Relaxed structures: I4/mmm MoSi2(001) on P63mc Al4SiC4(10-10)

7 cells of MoSi2(001) on 1 of Al4SiC4(10-10), with [100] along [1-210]; the film is strained by +2.2% and −3.3% in the plane and +0.6% along its normal. The learned potential PET-MAD placed the film on the substrate, for up to three pairs of terminations. DFT then relaxed up to 6 Å on each side of the interface, with the rest of the substrate held and the rest of the film rigid, and the same atoms of each slab alone.

The interface (64 Al, 64 C, 21 Mo and 58 Si atoms), relaxed in r2SCAN+rVV10:
207
Lattice="3.2699 0 0 0 21.6436 0 0 0 48" pbc="T T F"
Al 3.267 9.301 7.22
C 3.266 11.26 7.198
Al 3.267 13.108 7.498
Al 3.265 4.296 7.644
C 3.268 6.148 7.697
C 1.633 8.721 8.034
C 1.635 19.44 8.149
Al 1.634 21.414 8.127
Al 1.631 11.005 8.189
Si 1.633 6.824 8.271
C 1.632 3.312 8.379
C 1.633 14.046 8.369
Si 1.633 17.735 8.578
C 3.269 0.304 8.931
Al 3.269 2.263 9.109
Al 3.269 19.76 9.147
Al 3.268 15.06 9.179
C 3.267 17.047 9.26
Al 1.634 9.031 10.019
C 1.633 11.206 10.117
Al 1.636 4.339 10.164
C 1.635 6.318 10.239
Al 1.636 13.099 10.197
Al 3.268 0.038 10.965
C 3.268 8.739 11.025
C 3.269 3.289 11.102
Si 3.269 6.875 11.102
Al 3.268 10.827 11.061
C 3.268 14.152 11.121
C 3.268 19.523 11.05
Si 3.268 17.68 11.177
C 1.633 0.391 11.933
Al 1.635 2.327 11.997
Al 1.633 15.107 12.038
C 1.634 17.078 12.04
Al 1.633 19.899 12.011
Al 0 4.308 12.954
C 0 6.264 12.954
Al 0 9.041 12.954
C 0 11.232 12.954
Al 0 13.139 12.954
Al 1.635 0.054 13.898
C 1.635 3.329 13.898
Si 1.635 6.856 13.898
C 1.635 8.715 13.898
Al 1.635 10.876 13.898
C 1.635 14.151 13.898
Si 1.635 17.678 13.898
C 1.635 19.537 13.898
C 0 0.411 14.842
Al 0 2.317 14.842
Al 0 15.13 14.842
C 0 17.085 14.842
Al 0 19.863 14.842
Al 1.635 4.308 15.786
C 1.635 6.264 15.786
Al 1.635 9.041 15.786
C 1.635 11.232 15.786
Al 1.635 13.139 15.786
Al 0 0.054 16.73
C 0 3.329 16.73
Si 0 6.856 16.73
C 0 8.715 16.73
Al 0 10.876 16.73
C 0 14.151 16.73
Si 0 17.678 16.73
C 0 19.537 16.73
C 1.635 0.411 17.674
Al 1.635 2.317 17.674
Al 1.635 15.13 17.674
C 1.635 17.085 17.674
Al 1.635 19.863 17.674
Al 0 4.308 18.617
C 0 6.264 18.617
Al 0 9.041 18.617
C 0 11.232 18.617
Al 0 13.139 18.617
Al 1.635 0.054 19.561
C 1.635 3.329 19.561
Si 1.635 6.856 19.561
C 1.635 8.715 19.561
Al 1.635 10.876 19.561
C 1.635 14.151 19.561
Si 1.635 17.678 19.561
C 1.635 19.537 19.561
C 0 0.411 20.505
Al 0 2.317 20.505
Al 0 15.13 20.505
C 0 17.085 20.505
Al 0 19.863 20.505
Al 1.635 4.308 21.449
C 1.635 6.264 21.449
Al 1.635 9.041 21.449
C 1.635 11.232 21.449
Al 1.635 13.139 21.449
Al 0 0.054 22.393
C 0 3.329 22.393
Si 0 6.856 22.393
C 0 8.715 22.393
Al 0 10.876 22.393
C 0 14.151 22.393
Si 0 17.678 22.393
C 0 19.537 22.393
C 1.635 0.411 23.337
Al 1.635 2.317 23.337
Al 1.635 15.13 23.337
C 1.635 17.085 23.337
Al 1.635 19.863 23.337
Al 0.027 4.29 24.228
C 0.048 6.275 24.262
Al 0.051 9.069 24.332
C 0.045 11.199 24.338
Al 0.01 13.113 24.262
C 1.674 3.289 25.112
C 1.627 14.109 25.147
Si 1.558 17.705 25.131
Si 1.7 6.887 25.198
C 1.588 19.566 25.248
Al 1.579 0.067 25.282
Al 1.685 10.841 25.347
C 1.691 8.733 25.372
C 3.157 17.081 25.968
Al 3.253 15.102 26.055
Al 0.051 2.302 26.214
Al 3.228 19.917 26.218
C 3.199 0.381 26.364
Al 1.719 4.345 26.826
C 1.756 6.282 27.009
Al 1.657 13.121 27.15
C 1.745 11.158 27.29
Al 1.775 8.972 27.36
C 0.138 3.486 27.797
C 0 14.202 27.844
Si 3.077 17.607 27.75
Si 0.134 6.672 27.991
C 3.174 19.483 28.108
Al 0.117 10.92 28.308
Al 2.93 21.598 28.318
C 0.166 8.531 28.455
C 1.347 17.062 28.642
Al 1.694 15.097 28.818
Al 1.88 3.438 29.102
Al 1.575 19.147 29.126
C 1.225 0.352 29.581
Si 0.272 5.612 30.274
Si 0.295 8.469 30.366
Si 0.516 1.848 30.627
Si 0.831 17.187 30.56
Si 0.412 11.226 30.654
Si 0.503 14.204 30.797
Si 0.503 20.675 30.812
Mo 2.126 3.575 31.697
Mo 2.024 6.765 31.907
Mo 2.315 15.876 31.941
Mo 2.091 19.043 31.867
Mo 2.104 0.496 32.02
Mo 2.016 9.723 31.981
Mo 2.116 12.759 32.048
Si 0.442 5.15 33.047
Si 0.46 2.121 33.176
Si 0.409 8.214 33.217
Si 0.53 17.474 33.192
Si 0.438 11.234 33.254
Si 0.543 14.329 33.268
Si 0.49 20.53 33.267
Si 2.107 3.601 34.51
Si 2.088 6.637 34.505
Si 2.148 15.931 34.535
Si 2.128 19.006 34.534
Si 2.12 0.493 34.554
Si 2.089 9.737 34.559
Si 2.124 12.82 34.558
Mo 0.479 2.017 35.852
Mo 0.479 5.109 35.852
Mo 0.479 8.201 35.852
Mo 0.479 11.293 35.852
Mo 0.479 14.385 35.852
Mo 0.479 17.477 35.852
Mo 0.479 20.569 35.852
Si 2.114 0.47 37.13
Si 2.114 3.562 37.13
Si 2.114 6.654 37.13
Si 2.114 9.746 37.13
Si 2.114 12.838 37.13
Si 2.114 15.93 37.13
Si 2.114 19.022 37.13
Si 0.479 2.016 38.438
Si 0.479 5.108 38.438
Si 0.479 8.2 38.438
Si 0.479 11.292 38.438
Si 0.479 14.383 38.438
Si 0.479 17.476 38.438
Si 0.479 20.567 38.438
Mo 2.113 0.47 39.688
Mo 2.113 3.562 39.688
Mo 2.113 6.654 39.688
Mo 2.113 9.746 39.688
Mo 2.113 12.838 39.688
Mo 2.113 15.93 39.688
Mo 2.113 19.022 39.688
Si 0.48 2.015 40.944
Si 0.48 5.107 40.944
Si 0.48 8.199 40.944
Si 0.48 11.29 40.944
Si 0.48 14.382 40.944
Si 0.48 17.474 40.944
Si 0.48 20.566 40.944

The strained slab of I4/mmm MoSi2(001) alone (21 Mo and 42 Si atoms), relaxed in r2SCAN+rVV10:
63
Lattice="3.2699 0 0 0 21.6436 0 0 0 24" pbc="T T F"
Si 0.431 2.006 6.875
Si 0.431 5.098 6.875
Si 0.431 8.19 6.875
Si 0.431 11.282 6.875
Si 0.431 14.374 6.875
Si 0.431 17.466 6.875
Si 0.431 20.558 6.875
Mo 2.066 0.461 8.11
Mo 2.066 3.552 8.11
Mo 2.066 6.644 8.11
Mo 2.066 9.736 8.11
Mo 2.066 12.828 8.11
Mo 2.066 15.921 8.11
Mo 2.066 19.012 8.11
Si 0.431 2.007 9.383
Si 0.431 5.098 9.383
Si 0.431 8.191 9.383
Si 0.431 11.283 9.383
Si 0.431 14.375 9.383
Si 0.431 17.467 9.383
Si 0.431 20.558 9.383
Si 2.065 0.461 10.688
Si 2.065 3.553 10.688
Si 2.065 6.645 10.688
Si 2.065 9.737 10.688
Si 2.065 12.829 10.688
Si 2.065 15.921 10.688
Si 2.065 19.013 10.688
Mo 0.43 2.007 12.002
Mo 0.43 5.099 12.002
Mo 0.43 8.191 12.002
Mo 0.43 11.283 12.002
Mo 0.43 14.375 12.002
Mo 0.43 17.467 12.002
Mo 0.43 20.559 12.002
Si 2.066 0.461 13.28
Si 2.066 3.553 13.28
Si 2.066 6.645 13.28
Si 2.066 9.737 13.28
Si 2.066 12.829 13.28
Si 2.066 15.921 13.28
Si 2.066 19.013 13.28
Si 0.43 2.006 14.588
Si 0.43 5.098 14.588
Si 0.43 8.19 14.588
Si 0.43 11.282 14.588
Si 0.43 14.374 14.588
Si 0.43 17.466 14.588
Si 0.43 20.558 14.588
Mo 2.064 0.461 15.838
Mo 2.064 3.553 15.838
Mo 2.064 6.644 15.838
Mo 2.064 9.736 15.838
Mo 2.064 12.828 15.838
Mo 2.064 15.92 15.838
Mo 2.064 19.012 15.838
Si 0.431 2.005 17.094
Si 0.431 5.097 17.094
Si 0.431 8.189 17.094
Si 0.431 11.281 17.094
Si 0.431 14.373 17.094
Si 0.431 17.465 17.094
Si 0.431 20.557 17.094
